Relaxed structures: Cc Cu2SiSe3(010) on Pm-3m SrTiO3(110)

1 cell of Cu2SiSe3(010) on 2 of SrTiO3(110), with [100] along [1-11]; the film is strained by +2.2% and +0.3% in the plane and −1.1% along its normal. The learned potential PET-MAD placed the film on the substrate, for up to three pairs of terminations. DFT then relaxed up to 6 Å on each side of the interface, with the rest of the substrate held and the rest of the film rigid, and the same atoms of each slab alone.

The interface (16 Cu, 42 O, 24 Se, 8 Si, 14 Sr and 14 Ti atoms), relaxed in r2SCAN+rVV10:
118
Lattice="3.902 5.5182 0 -3.902 5.5182 0 0 0 56" pbc="T T F"
O -1.948 4.438 7.092
O 1.954 4.438 7.092
O 0.002 2.602 7.998
O 0.002 8.12 7.998
Ti -1.95 3.034 8.121
Ti 1.952 3.034 8.121
Sr 0.001 0.075 8.174
Sr 0.002 5.593 8.174
O -1.95 6.721 9.411
O 1.952 6.721 9.411
O -1.952 3.964 9.671
O 1.951 3.964 9.671
Sr 0.001 2.793 10.944
O 0 5.502 10.906
Ti -1.949 5.583 10.898
Ti 1.953 5.583 10.898
Sr 0.001 8.312 10.944
O 0 11.02 10.906
O -1.951 4.139 12.291
O 1.951 4.139 12.291
O -1.951 6.898 12.291
O 1.951 6.898 12.291
Sr 0 0 13.67
Ti -1.951 2.759 13.67
O 0 2.759 13.67
Ti 1.951 2.759 13.67
Sr 0 5.518 13.67
O 0 8.277 13.67
O -1.951 4.139 15.05
O 1.951 4.139 15.05
O -1.951 6.898 15.05
O 1.951 6.898 15.05
O 0 0 16.429
Sr 0 2.759 16.429
Ti -1.951 5.518 16.429
O 0 5.518 16.429
Ti 1.951 5.518 16.429
Sr 0 8.277 16.429
O -1.951 4.139 17.809
O 1.951 4.139 17.809
O -1.951 6.898 17.809
O 1.951 6.898 17.809
Sr 0 0 19.189
Ti -1.951 2.759 19.189
O 0 2.759 19.189
Ti 1.951 2.759 19.189
Sr 0 5.518 19.189
O 0 8.277 19.189
O -1.949 4.206 20.493
O 1.953 4.183 20.53
O -1.951 6.951 20.682
O 1.954 6.964 20.692
Sr 0.001 2.778 21.846
Sr 0 8.302 21.847
Ti -1.952 5.491 21.943
O 0 5.508 21.959
Ti 1.949 5.546 21.987
O 0.007 11.017 21.963
O -1.936 3.865 23.082
O 1.942 3.882 23.171
O 1.958 6.491 23.639
O -1.946 6.495 23.654
O 0.019 2.62 24.484
Ti -1.956 8.185 24.483
O -0.007 8.156 24.453
Ti -1.96 2.793 24.564
Sr 0.006 5.335 24.832
Sr -0.001 10.868 24.856
O -1.942 4.09 25.803
O 1.979 3.857 26.083
Cu -1.889 2.874 27.428
Se -0.055 7.108 27.431
Se 0.178 1.586 27.485
Si 2.011 2.99 27.494
Se 2.024 4.369 29.299
Se -1.851 4.277 29.414
Cu -3.776 5.681 29.4
Cu 0.057 5.713 29.352
Cu 2.104 2.996 31.23
Se 0.043 1.652 31.331
Si -1.994 2.975 31.262
Se 0.125 7.098 31.309
Si -0.025 0.227 33.229
Se 2.118 4.33 33.229
Se -1.905 4.414 33.17
Cu 0.18 5.743 33.251
Se 0.106 1.555 35.057
Cu -1.834 2.945 35.092
Cu 2.064 2.946 35.194
Se 0.107 7.074 35.229
Cu -3.725 5.743 37.035
Se -1.789 4.329 37.056
Se 1.997 4.416 37.113
Si -0.029 5.744 37.055
Se 0.167 1.571 39.011
Cu -1.771 2.984 39.033
Si 1.926 2.986 39.011
Se 0.046 7.173 38.952
Se 2.057 4.314 40.838
Cu 0.117 5.704 40.873
Cu 0.113 0.187 40.976
Se -1.844 4.314 41.011
Si -1.98 2.985 42.837
Se 0.162 7.088 42.837
Cu -1.774 8.502 42.816
Se 0.046 1.657 42.894
Se -1.909 4.415 44.73
Si -0.016 0.248 44.804
Se 2.121 4.344 44.772
Cu 0.185 5.76 44.85
Se 0.117 1.584 46.606
Cu -1.859 2.994 46.723
Cu 2.044 3.105 46.841
Se 0.064 7.102 46.83
Cu 0.057 10.682 47.963
Si 0.098 5.255 48.084
Se -1.776 4.279 48.77
Se 1.945 4.337 48.905

The strained slab of Cc Cu2SiSe3(010) alone (16 Cu, 24 Se and 8 Si atoms), relaxed in r2SCAN+rVV10:
48
Lattice="3.902 5.5182 0 -3.902 5.5182 0 0 0 35.84" pbc="T T F"
Se 0.024 7.108 7.048
Se 0.2 1.501 7.203
Si -1.827 7.989 7.936
Cu 2.046 7.933 7.96
Se 2.007 4.371 9.127
Cu 0.062 5.881 9.098
Cu 0.108 0.204 9.234
Se -1.822 4.33 9.35
Cu -1.758 8.528 11.09
Se 0.055 1.655 11.222
Si -1.962 3.003 11.165
Se 0.172 7.099 11.182
Si -0.007 0.227 13.121
Se 2.135 4.33 13.121
Se -1.887 4.414 13.062
Cu 0.197 5.743 13.143
Se 0.124 1.555 14.949
Cu -1.817 2.946 14.983
Cu 2.081 2.946 15.086
Se 0.124 7.074 15.121
Se -1.771 4.329 16.948
Cu -3.707 5.743 16.927
Si -0.012 5.744 16.947
Se 2.015 4.416 17.005
Se 0.064 7.173 18.844
Se 0.184 1.571 18.903
Cu -1.754 2.984 18.925
Si 1.944 2.987 18.903
Se 2.075 4.314 20.73
Cu 0.134 5.705 20.765
Cu 0.13 0.187 20.868
Se -1.827 4.315 20.903
Si -1.963 2.985 22.729
Se 0.18 7.088 22.729
Cu -1.756 8.502 22.709
Se 0.064 1.657 22.786
Se -1.892 4.415 24.622
Si 0.002 0.248 24.696
Se 2.139 4.344 24.664
Cu 0.203 5.76 24.742
Se 0.135 1.584 26.498
Cu -1.841 2.995 26.615
Cu 2.061 3.105 26.733
Se 0.082 7.102 26.722
Cu 0.075 10.683 27.855
Si 0.115 5.255 27.976
Se -1.758 4.28 28.662
Se 1.962 4.337 28.797
